Relaxed structures from a DFT study of CN adsorbed on Si-terminated TiSi(210) (axes b < c < a)

They can include metastable forms and reference structures, such as a clean host or a free molecule. Learned potentials proposed many of the starting structures, and made any amorphous part.

A slab (CNSi32Ti32), relaxed in rev-vdW-DF2 with the first 36 atoms held:
66
Lattice="10.9641 0 0 -4.5495 8.8918 0 0 0 22.5" pbc="T T F"
Si -0.157 1.901 6
Si 4.657 3.206 6
Si -2.432 6.347 6
Si 2.382 7.652 6
Ti 2.087 3.151 6.142
Ti 6.984 4.295 6.142
Ti -0.188 7.597 6.142
Ti 4.709 8.741 6.142
Ti 1.447 0.019 6.636
Ti 6.344 1.162 6.636
Ti -0.828 4.465 6.636
Ti 4.069 5.608 6.636
Si 3.774 1.107 6.778
Si 8.588 2.413 6.778
Si 1.499 5.553 6.778
Si 6.313 6.859 6.778
Si 8.401 0.67 8.426
Si 2.251 1.975 8.426
Si 6.126 5.116 8.426
Si -0.024 6.421 8.426
Ti -0.319 1.92 8.568
Ti 4.578 3.064 8.568
Ti -2.594 6.366 8.568
Ti 2.303 7.51 8.568
Ti 7.73 3.234 9.062
Ti 1.663 4.377 9.062
Ti 5.455 7.68 9.062
Ti -0.612 8.823 9.062
Si 6.182 1.181 9.204
Si -0.907 4.322 9.204
Si 3.907 5.627 9.204
Si -3.182 8.768 9.204
Si -0.155 0.744 10.852
Si 3.72 3.885 10.852
Si -2.43 5.19 10.852
Si 1.445 8.331 10.852
Ti 8.233 0.675 11.039
Ti 2.171 1.828 11.029
Ti 5.962 5.167 11.048
Ti -0.102 6.271 11.035
Ti 5.3 1.965 11.467
Ti -0.75 3.139 11.51
Ti 3.048 6.455 11.514
Ti -3.03 7.589 11.503
Si 7.631 3.105 11.599
Si 1.512 4.353 11.613
Si -0.766 8.782 11.616
Si 5.354 7.583 11.692
Si 6.001 3.845 13.255
Ti -0.226 0.687 13.358
Ti 3.53 3.92 13.352
Ti -2.541 5.095 13.387
Ti 1.314 8.382 13.355
Si 1.311 2.734 13.501
Si -0.965 7.187 13.516
Si 3.906 8.403 13.559
Ti 2.923 0.846 13.744
Ti 0.678 5.289 13.771
Ti 7.84 2.057 13.896
Ti 5.7 6.279 13.931
Si -3.187 7.758 14.128
Si 5.174 1.83 14.188
Si -0.874 3.217 14.206
Si 2.978 6.312 14.202
C 7.361 3.77 14.861
N 6.845 4.941 14.948

A slab (CNSi32Ti32), relaxed in rev-vdW-DF2 with the first 36 atoms held:
66
Lattice="10.9641 0 0 -4.5495 8.8918 0 0 0 22.5" pbc="T T F"
Si -0.157 1.901 6
Si 4.657 3.206 6
Si -2.432 6.347 6
Si 2.382 7.652 6
Ti 2.087 3.151 6.142
Ti 6.984 4.295 6.142
Ti -0.188 7.597 6.142
Ti 4.709 8.741 6.142
Ti 1.447 0.019 6.636
Ti 6.344 1.162 6.636
Ti -0.828 4.465 6.636
Ti 4.069 5.608 6.636
Si 3.774 1.107 6.778
Si 8.588 2.413 6.778
Si 1.499 5.553 6.778
Si 6.313 6.859 6.778
Si 8.401 0.67 8.426
Si 2.251 1.975 8.426
Si 6.126 5.116 8.426
Si -0.024 6.421 8.426
Ti -0.319 1.92 8.568
Ti 4.578 3.064 8.568
Ti -2.594 6.366 8.568
Ti 2.303 7.51 8.568
Ti 7.73 3.234 9.062
Ti 1.663 4.377 9.062
Ti 5.455 7.68 9.062
Ti -0.612 8.823 9.062
Si 6.182 1.181 9.204
Si -0.907 4.322 9.204
Si 3.907 5.627 9.204
Si -3.182 8.768 9.204
Si -0.155 0.744 10.852
Si 3.72 3.885 10.852
Si -2.43 5.19 10.852
Si 1.445 8.331 10.852
Ti 8.236 0.679 11.042
Ti 2.171 1.823 11.033
Ti 5.953 5.142 11.018
Ti -0.106 6.273 11.032
Ti 5.32 1.999 11.49
Ti -0.743 3.144 11.512
Ti 3.05 6.453 11.473
Ti -3.014 7.591 11.5
Si 7.637 3.12 11.601
Si 1.521 4.353 11.63
Si -0.76 8.8 11.617
Si 5.369 7.562 11.687
Ti 1.308 8.406 13.342
Ti -0.204 0.643 13.357
Si 6.209 3.893 13.382
Ti -2.469 5.078 13.351
Si 1.302 2.733 13.541
Ti 3.594 3.966 13.463
Si -0.968 7.19 13.516
Si 3.916 8.38 13.53
Ti 2.938 0.834 13.76
Ti 7.852 1.905 13.768
Ti 0.6 5.252 13.764
Ti 5.566 6.323 13.991
Si 2.801 6.363 14.046
Si 5.242 1.865 14.174
Si -0.952 3.167 14.188
Si -3.201 7.644 14.177
C 4.391 4.848 15.21
N 5.131 5.566 15.863

A slab (CNSi32Ti32), relaxed in rev-vdW-DF2 with the first 36 atoms held:
66
Lattice="10.9641 0 0 -4.5495 8.8918 0 0 0 22.5" pbc="T T F"
Si -0.157 1.901 6
Si 4.657 3.206 6
Si -2.432 6.347 6
Si 2.382 7.652 6
Ti 2.087 3.151 6.142
Ti 6.984 4.295 6.142
Ti -0.188 7.597 6.142
Ti 4.709 8.741 6.142
Ti 1.447 0.019 6.636
Ti 6.344 1.162 6.636
Ti -0.828 4.465 6.636
Ti 4.069 5.608 6.636
Si 3.774 1.107 6.778
Si 8.588 2.413 6.778
Si 1.499 5.553 6.778
Si 6.313 6.859 6.778
Si 8.401 0.67 8.426
Si 2.251 1.975 8.426
Si 6.126 5.116 8.426
Si -0.024 6.421 8.426
Ti -0.319 1.92 8.568
Ti 4.578 3.064 8.568
Ti -2.594 6.366 8.568
Ti 2.303 7.51 8.568
Ti 7.73 3.234 9.062
Ti 1.663 4.377 9.062
Ti 5.455 7.68 9.062
Ti -0.612 8.823 9.062
Si 6.182 1.181 9.204
Si -0.907 4.322 9.204
Si 3.907 5.627 9.204
Si -3.182 8.768 9.204
Si -0.155 0.744 10.852
Si 3.72 3.885 10.852
Si -2.43 5.19 10.852
Si 1.445 8.331 10.852
Ti 8.229 0.688 11.044
Ti 5.963 5.137 11.03
Ti -0.096 6.266 11.008
Ti 2.164 1.835 11.052
Ti 5.319 2.005 11.503
Ti -0.744 3.142 11.506
Ti 3.05 6.448 11.487
Ti -3.026 7.593 11.485
Si 7.622 3.128 11.623
Si 5.349 7.581 11.618
Si -0.749 8.804 11.61
Si 1.517 4.371 11.696
Ti -2.483 5.043 13.347
Ti -0.189 0.61 13.352
Ti 3.613 3.855 13.352
Si -1.017 7.145 13.357
Ti 1.303 8.315 13.446
Si 6.185 3.895 13.522
Si 3.932 8.35 13.548
Si 1.313 2.715 13.553
Ti 5.648 6.341 13.746
Ti 2.946 0.809 13.769
Ti 7.871 1.888 13.766
Ti 0.671 5.29 14.03
Si 3.113 6.208 14.064
Si 5.242 1.825 14.192
Si -0.936 3.139 14.183
Si -3.171 7.611 14.187
C 0.857 7.241 15.229
N 0.525 6.271 15.873

A slab (CNSi32Ti32), relaxed in rev-vdW-DF2 with the first 36 atoms held:
66
Lattice="10.9641 0 0 -4.5495 8.8918 0 0 0 22.5" pbc="T T F"
Si -0.157 1.901 6
Si 4.657 3.206 6
Si -2.432 6.347 6
Si 2.382 7.652 6
Ti 2.087 3.151 6.142
Ti 6.984 4.295 6.142
Ti -0.188 7.597 6.142
Ti 4.709 8.741 6.142
Ti 1.447 0.019 6.636
Ti 6.344 1.162 6.636
Ti -0.828 4.465 6.636
Ti 4.069 5.608 6.636
Si 3.774 1.107 6.778
Si 8.588 2.413 6.778
Si 1.499 5.553 6.778
Si 6.313 6.859 6.778
Si 8.401 0.67 8.426
Si 2.251 1.975 8.426
Si 6.126 5.116 8.426
Si -0.024 6.421 8.426
Ti -0.319 1.92 8.568
Ti 4.578 3.064 8.568
Ti -2.594 6.366 8.568
Ti 2.303 7.51 8.568
Ti 7.73 3.234 9.062
Ti 1.663 4.377 9.062
Ti 5.455 7.68 9.062
Ti -0.612 8.823 9.062
Si 6.182 1.181 9.204
Si -0.907 4.322 9.204
Si 3.907 5.627 9.204
Si -3.182 8.768 9.204
Si -0.155 0.744 10.852
Si 3.72 3.885 10.852
Si -2.43 5.19 10.852
Si 1.445 8.331 10.852
Ti 8.232 0.683 11.044
Ti 2.177 1.824 11.024
Ti 5.956 5.172 11.01
Ti -0.098 6.268 11.032
Ti 5.301 1.971 11.471
Ti -0.744 3.136 11.511
Ti 3.047 6.457 11.513
Ti -3.026 7.585 11.506
Si 7.635 3.108 11.633
Si 1.516 4.352 11.605
Si -0.765 8.778 11.615
Si 5.354 7.584 11.689
Si 5.995 3.901 13.246
Ti -0.208 0.669 13.364
Ti 3.534 3.938 13.361
Ti -2.492 5.045 13.394
Ti 1.318 8.393 13.354
Si 1.346 2.715 13.478
Si -0.955 7.169 13.514
Si 3.908 8.438 13.566
Ti 2.949 0.83 13.753
Ti 0.705 5.287 13.767
Ti 7.868 2.098 13.925
Ti 5.685 6.31 13.93
Si 5.189 1.853 14.171
Si -0.801 3.195 14.197
Si 2.977 6.336 14.203
Si -3.177 7.729 14.156
C 6.804 4.912 14.897
N 7.465 3.825 14.954

A slab (CNSi32Ti32), relaxed in rev-vdW-DF2 with the first 36 atoms held:
66
Lattice="10.9641 0 0 -4.5495 8.8918 0 0 0 22.5" pbc="T T F"
Si -0.157 1.901 6
Si 4.657 3.206 6
Si -2.432 6.347 6
Si 2.382 7.652 6
Ti 2.087 3.151 6.142
Ti 6.984 4.295 6.142
Ti -0.188 7.597 6.142
Ti 4.709 8.741 6.142
Ti 1.447 0.019 6.636
Ti 6.344 1.162 6.636
Ti -0.828 4.465 6.636
Ti 4.069 5.608 6.636
Si 3.774 1.107 6.778
Si 8.588 2.413 6.778
Si 1.499 5.553 6.778
Si 6.313 6.859 6.778
Si 8.401 0.67 8.426
Si 2.251 1.975 8.426
Si 6.126 5.116 8.426
Si -0.024 6.421 8.426
Ti -0.319 1.92 8.568
Ti 4.578 3.064 8.568
Ti -2.594 6.366 8.568
Ti 2.303 7.51 8.568
Ti 7.73 3.234 9.062
Ti 1.663 4.377 9.062
Ti 5.455 7.68 9.062
Ti -0.612 8.823 9.062
Si 6.182 1.181 9.204
Si -0.907 4.322 9.204
Si 3.907 5.627 9.204
Si -3.182 8.768 9.204
Si -0.155 0.744 10.852
Si 3.72 3.885 10.852
Si -2.43 5.19 10.852
Si 1.445 8.331 10.852
Ti 8.229 0.691 11.021
Ti 2.179 1.821 11.04
Ti 5.958 5.14 11.035
Ti -0.102 6.266 11.034
Ti 5.324 1.992 11.5
Ti -0.741 3.143 11.503
Ti 3.042 6.45 11.504
Ti -3.025 7.587 11.512
Si 1.521 4.345 11.619
Si 5.349 7.582 11.623
Si -0.756 8.786 11.628
Si 7.635 3.112 11.668
Ti 1.293 8.334 13.342
Ti -0.208 0.632 13.354
Ti 3.58 3.944 13.352
Si 6.159 3.946 13.439
Ti -2.487 5.073 13.35
Si 1.318 2.728 13.515
Si -0.981 7.156 13.528
Si 3.897 8.37 13.468
Ti 2.873 0.773 13.767
Ti 0.667 5.273 13.762
Ti 5.574 6.35 13.771
Ti 7.905 1.926 13.934
Si 5.092 1.865 14.247
Si -0.9 3.197 14.188
Si 2.949 6.302 14.179
Si -3.233 7.606 14.192
C 6.347 1.852 15.619
N 7.456 1.815 16.07
